Relaxed surfaces of ScZr3N (Pm-3m)

Miller indices refer to the conventional cell with roughly a = 4.6 Å. A slab's termination, or an adsorbate's site, needn't be the most stable one. Unless it was free, the lattice is the bulk crystal's, which may come from another functional.

A (100) slab with ScZr beyond the crystal's formula (N3Sc4Zr10), relaxed in r2SCAN:
17
Lattice="4.5673 0 0 0 4.5673 0 0 0 28.702" pbc="T T F"
Sc 0 0 7.494
Zr 2.284 2.284 7.692
Zr 2.284 0 9.722
Zr 0 2.284 9.722
N 2.284 2.284 9.867
Sc 0 0 12.076
Zr 2.284 2.284 12.077
Zr 2.284 0 14.351
Zr 0 2.284 14.351
N 2.284 2.284 14.351
Sc 0 0 16.626
Zr 2.284 2.284 16.625
N 2.284 2.284 18.835
Zr 2.284 0 18.98
Zr 0 2.284 18.98
Zr 2.284 2.284 21.01
Sc 0 0 21.208

A (100) slab with Sc4Zr8 beyond the crystal's formula (N4Sc8Zr20), relaxed in r2SCAN:
32
Lattice="4.5673 0 0 0 9.1346 0 0 0 28.702" pbc="T T F"
Sc 0 0.008 7.457
Sc 0 4.559 7.457
Zr 2.284 2.284 7.575
Zr 2.284 6.851 7.664
Zr 2.284 0.004 9.636
Zr 0 2.284 9.575
Zr 2.284 4.563 9.636
Zr 0 6.851 9.702
N 2.284 6.851 9.834
Sc 0 0.132 11.999
Sc 0 4.435 11.999
Zr 2.284 6.851 12.017
Zr 2.284 2.284 12.174
N 2.284 6.851 14.247
Zr 0 6.851 14.304
Zr 2.284 0 14.351
Zr 0 2.284 14.398
Zr 2.284 4.567 14.351
N 2.284 2.284 14.455
Zr 2.284 6.851 16.528
Zr 2.284 2.284 16.685
Sc 0 4.699 16.703
Sc 0 9.003 16.703
N 2.284 2.284 18.868
Zr 0 2.284 18.999
Zr 2.284 4.572 19.066
Zr 0 6.851 19.127
Zr 2.284 9.13 19.066
Zr 2.284 2.284 21.038
Zr 2.284 6.851 21.127
Sc 0 4.576 21.245
Sc 0 9.126 21.245

A (100) slab with Sc3Zr7 beyond the crystal's formula (NSc4Zr10), relaxed in r2SCAN:
15
Lattice="4.5673 0 0 0 4.5673 0 0 0 28.702" pbc="T T F"
Sc 0 0 7.576
Zr 2.284 2.284 7.689
Zr 2.284 0 9.696
Zr 0 2.284 9.696
Sc 0 0 11.98
Zr 2.284 2.284 12.103
Zr 2.284 0 14.351
Zr 0 2.284 14.351
N 2.284 2.284 14.351
Zr 2.284 2.284 16.599
Sc 0 0 16.722
Zr 2.284 0 19.005
Zr 0 2.284 19.005
Zr 2.284 2.284 21.013
Sc 0 0 21.126
